Relaxed structures from a DFT study of the coincidence interface of Mo(110) with Ta-terminated WC-type TaN(0001)

They can include metastable forms and reference structures, such as a clean host or a free molecule. Learned potentials proposed many of the starting structures, and made any amorphous part.

A slab (Mo59N42Ta56), relaxed in r2SCAN with the first 28 atoms held:
157
Lattice="0 7.7175 0 -13.6428 0 0 0 0 30.7483" pbc="T T F"
N 0 0 23.307
N -2.923 0.551 23.307
N -5.847 1.103 23.307
N -8.77 1.654 23.307
N -11.694 2.205 23.307
N -0.974 2.756 23.307
N -3.898 3.308 23.307
N -6.821 3.859 23.307
N -9.745 4.41 23.307
N -12.668 4.961 23.307
N -1.949 5.513 23.307
N -4.872 6.064 23.307
N -7.796 6.615 23.307
N -10.719 7.166 23.307
Ta -9.095 0 24.749
Ta -12.019 0.551 24.749
Ta -1.299 1.103 24.749
Ta -4.223 1.654 24.749
Ta -7.146 2.205 24.749
Ta -10.07 2.756 24.749
Ta -12.993 3.308 24.749
Ta -2.274 3.859 24.749
Ta -5.197 4.41 24.749
Ta -8.121 4.961 24.749
Ta -11.044 5.513 24.749
Ta -0.325 6.064 24.749
Ta -3.248 6.615 24.749
Ta -6.172 7.166 24.749
Mo -10.468 3.67 7.149
Mo -8.643 6.234 7.148
Mo -12.289 1.106 7.17
Mo -9.542 1.091 7.155
Mo -6.808 1.092 7.165
Mo -4.079 1.097 7.181
Mo -1.363 1.105 7.182
Mo -13.195 3.672 7.18
Mo -7.732 3.664 7.154
Mo -4.991 3.667 7.177
Mo -2.276 3.676 7.197
Mo -11.381 6.246 7.163
Mo -5.897 6.234 7.177
Mo -3.171 6.253 7.185
Mo -0.462 6.25 7.19
Mo -11.374 2.374 9.285
Mo -8.641 2.381 9.268
Mo -5.903 2.381 9.294
Mo -3.179 2.389 9.316
Mo -0.458 2.382 9.321
Mo -12.28 4.947 9.301
Mo -9.545 4.95 9.276
Mo -6.814 4.955 9.275
Mo -4.096 4.953 9.326
Mo -1.372 4.957 9.331
Mo -13.194 7.519 9.311
Mo -10.46 7.523 9.275
Mo -7.721 7.528 9.277
Mo -4.997 7.526 9.306
Mo -2.287 7.532 9.335
Mo -12.274 1.067 11.536
Mo -9.534 1.06 11.491
Mo -6.827 1.111 11.521
Mo -10.443 3.631 11.507
Mo -7.696 3.652 11.511
Mo -11.366 6.203 11.52
Mo -8.628 6.218 11.477
Mo -5.911 6.274 11.532
Mo -1.362 1.103 11.574
Mo -4.117 1.158 11.582
Mo -13.189 3.648 11.552
Mo -5.007 3.709 11.551
Mo -2.281 3.69 11.586
Mo -0.451 6.232 11.567
Mo -3.18 6.28 11.577
Mo -11.339 2.272 13.701
Mo -12.241 4.836 13.742
Mo -9.531 4.895 13.7
Mo -6.768 4.948 13.719
Mo -10.448 7.431 13.686
Mo -7.721 7.509 13.738
Mo -5.016 0.021 13.75
Mo -0.44 2.337 13.783
Mo -8.621 2.355 13.757
Mo -3.213 2.492 13.782
Mo -1.34 4.962 13.795
Mo -4.105 5.09 13.775
Mo -13.154 7.442 13.77
Mo -2.278 7.588 13.793
Ta -7.105 2.121 16.042
Ta -9.106 0.056 16.13
Ta -12.035 0.689 16.109
Ta -1.304 1.088 16.114
Ta -4.207 1.517 16.1
Ta -10.087 2.864 16.11
Ta -13.014 3.411 16.108
Ta -2.269 3.789 16.106
Ta -5.188 4.273 16.11
Ta -8.12 4.941 16.12
Ta -11.06 5.647 16.114
Ta -0.336 6.115 16.113
Ta -3.23 6.496 16.109
Ta -6.173 7.051 16.116
N -13.64 0.03 17.59
N -2.918 0.508 17.58
N -5.847 1.034 17.563
N -8.763 1.688 17.569
N -11.695 2.264 17.59
N -0.969 2.759 17.587
N -3.887 3.25 17.573
N -6.829 3.827 17.56
N -9.76 4.457 17.588
N -12.668 5.01 17.59
N -1.943 5.491 17.585
N -4.867 5.997 17.568
N -7.808 6.615 17.582
N -10.728 7.229 17.591
Ta -9.097 0.016 19
Ta -12.022 0.579 19.001
Ta -1.302 1.101 19.001
Ta -4.226 1.623 18.992
Ta -7.146 2.192 18.978
Ta -10.07 2.778 18.997
Ta -12.996 3.328 19
Ta -2.276 3.844 18.998
Ta -5.2 4.378 18.991
Ta -8.124 4.961 18.996
Ta -11.048 5.54 19.001
Ta -0.327 6.074 19.002
Ta -3.251 6.59 18.997
Ta -6.175 7.141 18.995
N 0 0.006 20.445
N -2.925 0.539 20.44
N -5.85 1.09 20.435
N -8.768 1.661 20.439
N -11.694 2.22 20.445
N -0.975 2.756 20.444
N -3.899 3.291 20.438
N -6.824 3.848 20.436
N -9.745 4.421 20.443
N -12.669 4.973 20.446
N -1.949 5.505 20.442
N -4.874 6.047 20.438
N -7.798 6.613 20.442
N -10.72 7.181 20.446
Ta -9.096 0.001 21.886
Ta -12.02 0.554 21.887
Ta -1.302 1.099 21.886
Ta -4.225 1.645 21.883
Ta -7.147 2.2 21.881
Ta -10.07 2.758 21.885
Ta -12.995 3.309 21.887
Ta -2.276 3.853 21.886
Ta -5.199 4.401 21.883
Ta -8.122 4.958 21.884
Ta -11.046 5.516 21.887
Ta -0.327 6.063 21.887
Ta -3.251 6.607 21.885
Ta -6.173 7.159 21.884

A slab (Mo61N42Ta56), relaxed in r2SCAN with the first 28 atoms held:
159
Lattice="0 7.7175 0 -13.6428 0 0 0 0 30.7483" pbc="T T F"
N 0 0 23.307
N -2.923 0.551 23.307
N -5.847 1.103 23.307
N -8.77 1.654 23.307
N -11.694 2.205 23.307
N -0.974 2.756 23.307
N -3.898 3.308 23.307
N -6.821 3.859 23.307
N -9.745 4.41 23.307
N -12.668 4.961 23.307
N -1.949 5.513 23.307
N -4.872 6.064 23.307
N -7.796 6.615 23.307
N -10.719 7.166 23.307
Ta -9.095 0 24.749
Ta -12.019 0.551 24.749
Ta -1.299 1.103 24.749
Ta -4.223 1.654 24.749
Ta -7.146 2.205 24.749
Ta -10.07 2.756 24.749
Ta -12.993 3.308 24.749
Ta -2.274 3.859 24.749
Ta -5.197 4.41 24.749
Ta -8.121 4.961 24.749
Ta -11.044 5.513 24.749
Ta -0.325 6.064 24.749
Ta -3.248 6.615 24.749
Ta -6.172 7.166 24.749
Mo -12.601 2.12 7.032
Mo -9.875 2.125 7.031
Mo -7.14 2.122 7.034
Mo -4.42 2.121 7.025
Mo -1.692 2.131 7.031
Mo -13.511 4.703 7.028
Mo -10.786 4.698 7.032
Mo -8.058 4.696 7.038
Mo -5.323 4.699 7.035
Mo -2.595 4.694 7.029
Mo -11.688 7.269 7.033
Mo -8.963 7.268 7.033
Mo -6.243 7.275 7.029
Mo -3.503 7.271 7.035
Mo -0.774 7.273 7.041
Mo -13.512 0.839 9.15
Mo -11.689 3.429 9.144
Mo -4.43 5.971 9.15
Mo -10.771 0.843 9.161
Mo -8.053 0.843 9.165
Mo -5.333 0.827 9.163
Mo -2.612 0.827 9.163
Mo -8.957 3.419 9.159
Mo -6.24 3.405 9.162
Mo -3.511 3.388 9.157
Mo -0.781 3.404 9.152
Mo -12.602 5.991 9.163
Mo -9.872 6.004 9.164
Mo -7.149 5.982 9.163
Mo -1.69 5.975 9.159
Mo -12.546 2.189 11.331
Mo -2.656 4.613 11.33
Mo -7.135 2.123 11.429
Mo -4.462 2.098 11.39
Mo -1.68 2.076 11.431
Mo -9.817 2.176 11.392
Mo -13.51 4.706 11.4
Mo -8.028 4.712 11.423
Mo -5.364 4.671 11.414
Mo -10.735 4.759 11.372
Mo -3.554 7.209 11.394
Mo -0.805 7.231 11.39
Mo -11.679 7.32 11.443
Mo -8.923 7.279 11.399
Mo -6.249 7.26 11.42
Mo -2.877 0.809 13.579
Mo -10.495 0.853 13.606
Mo -3.612 3.3 13.642
Mo -0.824 3.386 13.628
Mo -11.492 3.619 13.592
Mo -1.952 5.611 13.581
Mo -5.373 0.761 13.704
Mo -7.995 0.877 13.705
Mo -6.236 3.37 13.711
Mo -8.893 3.49 13.686
Mo -12.543 5.909 13.674
Mo -4.512 5.87 13.657
Mo -7.143 5.989 13.71
Mo -9.79 6.054 13.666
Mo -12.786 1.555 13.842
Mo -0.708 7.565 14.082
Ta -12.049 0.425 16.139
Ta -4.247 1.763 16.094
Ta -7.143 2.161 16.088
Ta -10.083 2.601 16.06
Ta -12.999 3.317 16.143
Ta -2.314 3.961 16.119
Ta -5.211 4.479 16.091
Ta -8.1 4.865 16.083
Ta -11.027 5.389 16.11
Ta -3.241 6.745 16.05
Ta -6.172 7.177 16.091
Ta -9.069 7.581 16.087
Ta -1.323 1.249 16.16
Ta -0.327 6.015 16.192
N -8.768 1.602 17.543
N -9.733 4.341 17.546
N -0.021 0.005 17.611
N -2.931 0.607 17.58
N -5.844 1.113 17.571
N -11.702 2.159 17.562
N -0.972 2.812 17.614
N -3.905 3.357 17.586
N -6.815 3.843 17.567
N -12.658 4.95 17.614
N -1.969 5.559 17.607
N -4.866 6.1 17.566
N -7.783 6.578 17.561
N -10.705 7.104 17.563
Ta -12.018 0.532 19.004
Ta -1.304 1.121 19.014
Ta -4.23 1.675 18.994
Ta -7.148 2.194 18.985
Ta -10.069 2.723 18.98
Ta -12.99 3.303 19.013
Ta -2.282 3.884 19.008
Ta -5.202 4.424 18.989
Ta -8.12 4.939 18.983
Ta -11.036 5.486 18.997
Ta -0.329 6.07 19.026
Ta -3.257 6.642 18.989
Ta -6.173 7.168 18.987
Ta -9.093 7.69 18.984
N -2.93 0.563 20.444
N -5.849 1.104 20.436
N -8.77 1.639 20.43
N -11.69 2.194 20.441
N -3.903 3.319 20.443
N -6.823 3.853 20.434
N -9.742 4.391 20.433
N -4.875 6.072 20.437
N -7.795 6.604 20.432
N -10.715 7.151 20.439
N -0.001 0.004 20.453
N -0.977 2.766 20.452
N -12.664 4.956 20.451
N -1.957 5.526 20.451
Ta -12.018 0.545 21.888
Ta -1.303 1.104 21.891
Ta -4.227 1.656 21.884
Ta -7.149 2.2 21.881
Ta -10.069 2.747 21.881
Ta -12.993 3.303 21.891
Ta -2.278 3.861 21.89
Ta -5.201 4.41 21.883
Ta -8.122 4.954 21.88
Ta -11.043 5.504 21.886
Ta -0.327 6.062 21.893
Ta -3.253 6.618 21.885
Ta -6.175 7.164 21.881
Ta -9.095 7.709 21.881

A slab (Mo60N42Ta56), relaxed in r2SCAN with the first 28 atoms held:
158
Lattice="0 7.7175 0 -13.6428 0 0 0 0 30.7483" pbc="T T F"
N 0 0 23.307
N -2.923 0.551 23.307
N -5.847 1.103 23.307
N -8.77 1.654 23.307
N -11.694 2.205 23.307
N -0.974 2.756 23.307
N -3.898 3.308 23.307
N -6.821 3.859 23.307
N -9.745 4.41 23.307
N -12.668 4.961 23.307
N -1.949 5.513 23.307
N -4.872 6.064 23.307
N -7.796 6.615 23.307
N -10.719 7.166 23.307
Ta -9.095 0 24.749
Ta -12.019 0.551 24.749
Ta -1.299 1.103 24.749
Ta -4.223 1.654 24.749
Ta -7.146 2.205 24.749
Ta -10.07 2.756 24.749
Ta -12.993 3.308 24.749
Ta -2.274 3.859 24.749
Ta -5.197 4.41 24.749
Ta -8.121 4.961 24.749
Ta -11.044 5.513 24.749
Ta -0.325 6.064 24.749
Ta -3.248 6.615 24.749
Ta -6.172 7.166 24.749
Mo -12.659 2.287 7.12
Mo -9.932 2.29 7.141
Mo -7.213 2.294 7.146
Mo -4.488 2.298 7.128
Mo -1.753 2.293 7.11
Mo -13.573 4.861 7.114
Mo -10.837 4.859 7.132
Mo -8.118 4.867 7.147
Mo -5.397 4.87 7.137
Mo -2.665 4.868 7.114
Mo -11.746 7.43 7.125
Mo -9.025 7.438 7.146
Mo -6.307 7.441 7.143
Mo -3.578 7.443 7.12
Mo -0.842 7.436 7.111
Mo -13.573 1.002 9.237
Mo -2.668 1.001 9.237
Mo -3.578 3.57 9.245
Mo -0.843 3.575 9.236
Mo -12.661 6.148 9.241
Mo -1.757 6.148 9.235
Mo -10.844 1.009 9.265
Mo -8.122 1.005 9.286
Mo -5.396 0.995 9.27
Mo -11.752 3.579 9.252
Mo -9.029 3.58 9.283
Mo -6.305 3.571 9.279
Mo -7.214 6.147 9.284
Mo -4.487 6.139 9.257
Mo -9.936 6.155 9.276
Mo -0.84 7.432 11.448
Mo -12.667 2.311 11.481
Mo -9.929 2.312 11.524
Mo -7.208 2.286 11.543
Mo -4.485 2.262 11.497
Mo -1.746 2.275 11.456
Mo -5.395 4.84 11.511
Mo -2.656 4.839 11.473
Mo -13.577 4.872 11.46
Mo -10.839 4.887 11.511
Mo -8.115 4.87 11.545
Mo -6.301 7.421 11.529
Mo -3.57 7.407 11.486
Mo -11.753 7.46 11.498
Mo -9.022 7.451 11.537
Mo -5.367 0.899 13.744
Mo -2.674 0.939 13.675
Mo -13.582 1.003 13.715
Mo -10.85 1.116 13.728
Mo -3.574 3.48 13.677
Mo -0.852 3.556 13.728
Mo -11.752 3.669 13.696
Mo -4.469 6.036 13.708
Mo -1.764 6.115 13.706
Mo -12.663 6.195 13.689
Mo -8.107 1.022 13.776
Mo -6.275 3.502 13.766
Mo -9.026 3.641 13.773
Mo -7.189 6.118 13.775
Mo -9.942 6.249 13.757
Ta -12.003 0.408 16.103
Ta -1.31 1.135 16.125
Ta -4.235 1.793 16.108
Ta -7.142 2.219 16.108
Ta -10.04 2.615 16.096
Ta -12.991 3.208 16.113
Ta -2.289 3.946 16.123
Ta -5.207 4.53 16.106
Ta -8.105 4.915 16.105
Ta -11.017 5.355 16.095
Ta -0.331 6.03 16.119
Ta -3.265 6.742 16.114
Ta -6.177 7.241 16.108
Ta -9.07 7.618 16.101
N -2.937 0.609 17.592
N -5.842 1.14 17.587
N -8.758 1.615 17.575
N -11.689 2.136 17.554
N -0.989 2.775 17.587
N -3.904 3.369 17.592
N -6.813 3.872 17.585
N -9.733 4.35 17.565
N -12.671 4.913 17.559
N -1.965 5.556 17.59
N -4.873 6.119 17.59
N -7.785 6.602 17.582
N -10.71 7.095 17.556
N -0.01 7.703 17.574
Ta -12.021 0.521 18.99
Ta -1.303 1.112 19.002
Ta -4.227 1.682 19.002
Ta -7.147 2.208 18.998
Ta -10.071 2.724 18.99
Ta -12.995 3.289 18.994
Ta -2.278 3.879 19.004
Ta -5.201 4.434 19.001
Ta -8.122 4.95 18.996
Ta -11.046 5.478 18.988
Ta -0.328 6.059 18.997
Ta -3.253 6.642 19.003
Ta -6.174 7.181 19
Ta -9.096 7.694 18.993
N -2.925 0.565 20.446
N -5.848 1.111 20.445
N -8.771 1.642 20.438
N -11.694 2.189 20.435
N -0.975 2.759 20.443
N -3.9 3.323 20.447
N -6.822 3.861 20.443
N -9.746 4.394 20.435
N -12.669 4.95 20.437
N -1.95 5.522 20.445
N -4.874 6.077 20.446
N -7.796 6.61 20.44
N -10.72 7.148 20.434
N -0.001 7.713 20.44
Ta -12.02 0.543 21.883
Ta -1.3 1.102 21.887
Ta -4.225 1.657 21.888
Ta -7.149 2.203 21.886
Ta -10.072 2.747 21.883
Ta -12.994 3.301 21.884
Ta -2.275 3.86 21.888
Ta -5.2 4.413 21.887
Ta -8.123 4.956 21.885
Ta -11.046 5.503 21.882
Ta -0.326 6.06 21.885
Ta -3.25 6.618 21.888
Ta -6.174 7.167 21.887
Ta -9.098 7.71 21.884

A periodic cell (Mo90N42Ta56), relaxed in r2SCAN with the first 188 atoms held:
188
Lattice="0 7.7175 -0.0072 -13.6428 0 -0.0045 -0.877 -1.3902 24.5571" pbc="T T T"
Mo -12.664 2.267 1.216
Mo -11.745 7.447 1.234
Mo -4.45 2.19 1.18
Mo -7.195 2.326 1.163
Mo -9.924 2.387 1.23
Mo -2.653 4.745 1.247
Mo -13.579 4.825 1.222
Mo -5.362 4.802 1.166
Mo -8.111 4.941 1.173
Mo -3.547 7.313 1.202
Mo -6.278 7.423 1.155
Mo -0.852 7.374 1.247
Mo -9.021 7.538 1.19
Mo -1.757 2.197 1.268
Mo -10.827 4.925 1.254
Mo -10.834 1.014 3.449
Mo -8.103 1.012 3.414
Mo -5.387 0.985 3.402
Mo -2.658 0.967 3.444
Mo -3.572 3.543 3.433
Mo -9.009 3.587 3.426
Mo -6.293 3.568 3.397
Mo -4.481 6.122 3.417
Mo -9.92 6.161 3.436
Mo -7.198 6.15 3.403
Mo -13.562 0.985 3.481
Mo -0.828 3.547 3.466
Mo -11.746 3.58 3.467
Mo -12.656 6.142 3.482
Mo -1.742 6.113 3.452
Mo -6.302 -0.293 5.649
Mo -4.485 2.27 5.648
Mo -5.394 4.847 5.648
Mo -11.739 -0.29 5.675
Mo -9.015 -0.282 5.665
Mo -3.575 -0.305 5.653
Mo -0.839 -0.298 5.674
Mo -12.653 2.279 5.675
Mo -9.921 2.289 5.672
Mo -7.207 2.284 5.652
Mo -1.753 2.272 5.67
Mo -13.568 4.85 5.675
Mo -2.665 4.84 5.661
Mo -10.828 4.858 5.675
Mo -8.111 4.86 5.658
Mo -13.563 0.992 7.898
Mo -10.833 1.003 7.917
Mo -8.113 0.995 7.919
Mo -5.394 0.983 7.904
Mo -2.667 0.987 7.888
Mo -11.741 3.572 7.91
Mo -9.019 3.572 7.921
Mo -6.3 3.558 7.911
Mo -3.578 3.557 7.889
Mo -0.837 3.563 7.895
Mo -12.65 6.14 7.902
Mo -9.926 6.147 7.921
Mo -7.206 6.135 7.916
Mo -4.486 6.127 7.895
Mo -1.753 6.134 7.892
Mo -11.743 -0.27 10.136
Mo -3.568 -0.32 10.113
Mo -0.839 -0.294 10.084
Mo -12.66 2.299 10.12
Mo -4.481 2.252 10.121
Mo -1.745 2.266 10.088
Mo -5.39 4.829 10.134
Mo -2.655 4.829 10.102
Mo -13.573 4.863 10.099
Mo -10.827 4.873 10.146
Mo -9.012 -0.28 10.168
Mo -6.296 -0.308 10.151
Mo -9.918 2.297 10.158
Mo -7.201 2.274 10.167
Mo -8.106 4.857 10.172
Mo -2.677 0.932 12.304
Mo -13.574 1 12.337
Mo -3.576 3.473 12.302
Mo -11.743 3.666 12.329
Mo -4.47 6.025 12.331
Mo -1.765 6.107 12.337
Mo -12.652 6.195 12.314
Mo -5.364 0.884 12.368
Mo -8.098 1.004 12.407
Mo -10.841 1.109 12.364
Mo -6.269 3.485 12.393
Mo -0.848 3.547 12.355
Mo -9.016 3.626 12.406
Mo -7.182 6.1 12.404
Mo -9.931 6.237 12.392
Ta -6.164 -0.502 14.722
Ta -9.058 -0.132 14.719
Ta -11.989 0.365 14.712
Ta -1.296 1.092 14.733
Ta -4.22 1.765 14.716
Ta -7.13 2.193 14.716
Ta -10.028 2.579 14.707
Ta -12.977 3.163 14.722
Ta -2.273 3.907 14.733
Ta -5.193 4.504 14.713
Ta -8.093 4.886 14.715
Ta -11.004 5.315 14.705
Ta -13.96 5.984 14.723
Ta -3.249 6.708 14.723
N -10.698 -0.663 16.176
N -13.638 -0.056 16.189
N -2.925 0.579 16.2
N -5.83 1.111 16.196
N -8.746 1.578 16.187
N -11.676 2.094 16.165
N -0.976 2.737 16.195
N -3.893 3.341 16.2
N -6.801 3.841 16.195
N -9.721 4.312 16.178
N -12.656 4.87 16.169
N -1.953 5.523 16.199
N -4.861 6.091 16.198
N -7.773 6.568 16.193
Ta -6.162 -0.566 17.617
Ta -9.084 -0.065 17.614
Ta -12.008 0.478 17.602
Ta -1.291 1.08 17.609
Ta -4.216 1.656 17.61
Ta -7.135 2.174 17.609
Ta -10.058 2.681 17.604
Ta -12.982 3.248 17.605
Ta -2.266 3.851 17.611
Ta -5.189 4.407 17.61
Ta -8.109 4.912 17.609
Ta -11.033 5.434 17.602
Ta -13.958 6.023 17.602
Ta -3.241 6.616 17.611
N -11.682 2.139 19.049
N -0.963 2.732 19.049
N -12.656 4.906 19.048
N -1.939 5.502 19.049
N -10.707 -0.623 19.057
N -13.631 -0.04 19.055
N -2.915 0.548 19.05
N -5.835 1.085 19.052
N -8.758 1.593 19.053
N -3.889 3.306 19.051
N -6.809 3.826 19.053
N -9.733 4.341 19.052
N -4.862 6.057 19.052
N -7.783 6.567 19.053
Ta -3.241 -1.1 20.499
Ta -6.162 -0.572 20.501
Ta -9.085 -0.07 20.505
Ta -12.008 0.483 20.494
Ta -1.291 1.085 20.488
Ta -4.215 1.655 20.493
Ta -7.135 2.167 20.495
Ta -10.059 2.678 20.499
Ta -12.983 3.255 20.492
Ta -2.266 3.855 20.49
Ta -5.188 4.403 20.493
Ta -8.11 4.905 20.496
Ta -11.034 5.435 20.497
Ta -13.959 6.03 20.485
N -7.772 -1.166 21.921
N -10.701 -0.665 21.942
N -13.642 -0.034 21.914
N -2.921 0.583 21.901
N -5.828 1.098 21.907
N -8.746 1.564 21.921
N -11.68 2.103 21.932
N -0.977 2.755 21.901
N -3.888 3.339 21.903
N -6.8 3.825 21.909
N -9.723 4.302 21.93
N -12.661 4.889 21.922
N -1.952 5.533 21.9
N -4.857 6.082 21.906
Ta -3.247 -0.995 23.391
Ta -6.16 -0.541 23.394
Ta -9.056 -0.163 23.401
Ta -11.999 0.39 23.38
Ta -1.297 1.132 23.366
Ta -4.219 1.757 23.389
Ta -7.124 2.152 23.387
Ta -10.029 2.562 23.396
Ta -12.984 3.204 23.373
Ta -2.275 3.939 23.374
Ta -5.192 4.477 23.388
Ta -8.088 4.848 23.389
Ta -11.01 5.319 23.391
Ta -13.963 6.031 23.364

A periodic cell (Mo90N42Ta56), relaxed in r2SCAN with the first 43 atoms held:
188
Lattice="0 7.7175 0 -13.6428 0 0 -0.8689 -1.413 24.5561" pbc="T T T"
Mo -4.45 2.19 1.18
Mo -12.664 2.267 1.216
Mo -7.195 2.326 1.163
Mo -9.924 2.387 1.23
Mo -2.653 4.745 1.247
Mo -13.579 4.825 1.222
Mo -5.362 4.802 1.166
Mo -8.111 4.941 1.173
Mo -3.547 7.313 1.209
Mo -11.745 7.447 1.241
Mo -6.278 7.423 1.162
Mo -9.021 7.538 1.197
Mo -1.757 2.197 1.268
Mo -10.827 4.925 1.254
Mo -0.852 7.374 1.254
N -7.772 -1.166 21.925
N -10.701 -0.665 21.946
N -13.642 -0.034 21.919
N -2.921 0.583 21.912
N -5.828 1.098 21.919
N -8.746 1.564 21.933
N -11.68 2.103 21.944
N -0.977 2.755 21.912
N -3.888 3.339 21.915
N -6.8 3.825 21.921
N -9.723 4.302 21.941
N -12.661 4.889 21.934
N -1.952 5.533 21.912
N -4.857 6.082 21.918
Ta -3.247 -0.995 23.395
Ta -6.16 -0.541 23.399
Ta -9.056 -0.163 23.405
Ta -11.999 0.39 23.391
Ta -1.297 1.132 23.378
Ta -4.219 1.757 23.4
Ta -7.124 2.152 23.399
Ta -10.029 2.562 23.408
Ta -12.984 3.204 23.385
Ta -2.275 3.939 23.386
Ta -5.192 4.477 23.4
Ta -8.088 4.848 23.401
Ta -11.01 5.319 23.403
Ta -13.963 6.031 23.38
Mo -10.835 1.012 3.449
Mo -8.104 1.01 3.414
Mo -5.387 0.984 3.402
Mo -2.659 0.965 3.444
Mo -3.572 3.541 3.433
Mo -9.01 3.586 3.426
Mo -6.293 3.566 3.397
Mo -7.198 6.149 3.403
Mo -4.482 6.12 3.417
Mo -9.921 6.159 3.436
Mo -13.563 0.984 3.481
Mo -0.829 3.545 3.466
Mo -11.747 3.578 3.467
Mo -12.656 6.14 3.482
Mo -1.742 6.111 3.452
Mo -6.303 -0.295 5.649
Mo -4.486 2.268 5.648
Mo -5.395 4.845 5.648
Mo -11.74 -0.293 5.675
Mo -9.016 -0.285 5.666
Mo -3.576 -0.308 5.653
Mo -0.84 -0.3 5.674
Mo -12.654 2.277 5.675
Mo -9.922 2.286 5.672
Mo -7.208 2.282 5.652
Mo -1.754 2.269 5.67
Mo -13.569 4.847 5.675
Mo -2.666 4.838 5.661
Mo -10.829 4.855 5.675
Mo -8.112 4.858 5.658
Mo -13.564 0.989 7.898
Mo -10.835 0.999 7.917
Mo -8.114 0.992 7.919
Mo -5.395 0.98 7.904
Mo -2.669 0.984 7.888
Mo -11.742 3.569 7.91
Mo -9.02 3.568 7.921
Mo -6.302 3.555 7.911
Mo -3.579 3.554 7.889
Mo -0.838 3.56 7.895
Mo -12.651 6.137 7.902
Mo -9.927 6.144 7.921
Mo -7.208 6.132 7.916
Mo -4.488 6.124 7.895
Mo -1.754 6.131 7.892
Mo -11.745 -0.274 10.136
Mo -3.569 -0.324 10.113
Mo -0.84 -0.298 10.084
Mo -4.482 2.249 10.121
Mo -12.661 2.296 10.12
Mo -1.747 2.263 10.088
Mo -5.392 4.826 10.134
Mo -2.656 4.826 10.102
Mo -13.574 4.859 10.099
Mo -10.829 4.87 10.146
Mo -9.013 -0.284 10.168
Mo -6.298 -0.311 10.151
Mo -9.919 2.294 10.157
Mo -7.202 2.271 10.167
Mo -8.108 4.853 10.172
Mo -2.678 0.929 12.304
Mo -13.575 0.997 12.338
Mo -3.578 3.47 12.302
Mo -11.744 3.662 12.329
Mo -4.47 6.023 12.331
Mo -1.766 6.104 12.337
Mo -12.653 6.192 12.315
Mo -5.365 0.882 12.368
Mo -8.099 1.002 12.408
Mo -10.841 1.106 12.363
Mo -6.27 3.482 12.393
Mo -0.85 3.544 12.355
Mo -9.017 3.623 12.406
Mo -7.183 6.098 12.404
Mo -9.932 6.234 12.392
Ta -6.165 -0.503 14.727
Ta -9.059 -0.133 14.723
Ta -11.99 0.365 14.724
Ta -1.297 1.093 14.745
Ta -4.221 1.764 14.728
Ta -7.131 2.192 14.728
Ta -10.028 2.579 14.718
Ta -12.978 3.163 14.734
Ta -2.275 3.908 14.744
Ta -5.193 4.503 14.725
Ta -8.094 4.885 14.727
Ta -11.005 5.314 14.717
Ta -13.961 5.985 14.739
Ta -3.251 6.708 14.735
N -10.699 -0.663 16.18
N -13.639 -0.056 16.194
N -2.926 0.579 16.212
N -5.831 1.111 16.208
N -8.747 1.578 16.199
N -11.677 2.094 16.177
N -0.977 2.737 16.207
N -3.894 3.341 16.212
N -6.802 3.841 16.207
N -9.721 4.311 16.19
N -12.657 4.87 16.181
N -1.954 5.523 16.211
N -4.861 6.09 16.21
N -7.774 6.567 16.205
Ta -6.163 -0.567 17.621
Ta -9.084 -0.065 17.619
Ta -12.008 0.478 17.614
Ta -1.292 1.08 17.621
Ta -4.216 1.656 17.622
Ta -7.136 2.173 17.621
Ta -10.059 2.681 17.616
Ta -12.983 3.248 17.616
Ta -2.267 3.851 17.623
Ta -5.19 4.407 17.621
Ta -8.11 4.912 17.62
Ta -11.034 5.434 17.614
Ta -13.959 6.023 17.618
Ta -3.242 6.616 17.623
N -10.708 -0.623 19.062
N -13.632 -0.04 19.059
N -2.915 0.548 19.062
N -5.836 1.085 19.064
N -8.758 1.593 19.064
N -11.682 2.139 19.061
N -0.964 2.732 19.06
N -3.889 3.306 19.063
N -6.809 3.826 19.064
N -9.733 4.341 19.063
N -12.657 4.906 19.06
N -1.939 5.502 19.061
N -4.862 6.057 19.064
N -7.783 6.567 19.065
Ta -3.241 -1.1 20.503
Ta -6.162 -0.572 20.506
Ta -9.085 -0.07 20.509
Ta -12.008 0.483 20.506
Ta -1.291 1.085 20.5
Ta -4.215 1.655 20.504
Ta -7.136 2.167 20.506
Ta -10.06 2.678 20.51
Ta -12.983 3.255 20.504
Ta -2.267 3.855 20.501
Ta -5.189 4.404 20.505
Ta -8.11 4.905 20.508
Ta -11.034 5.435 20.509
Ta -13.959 6.03 20.502
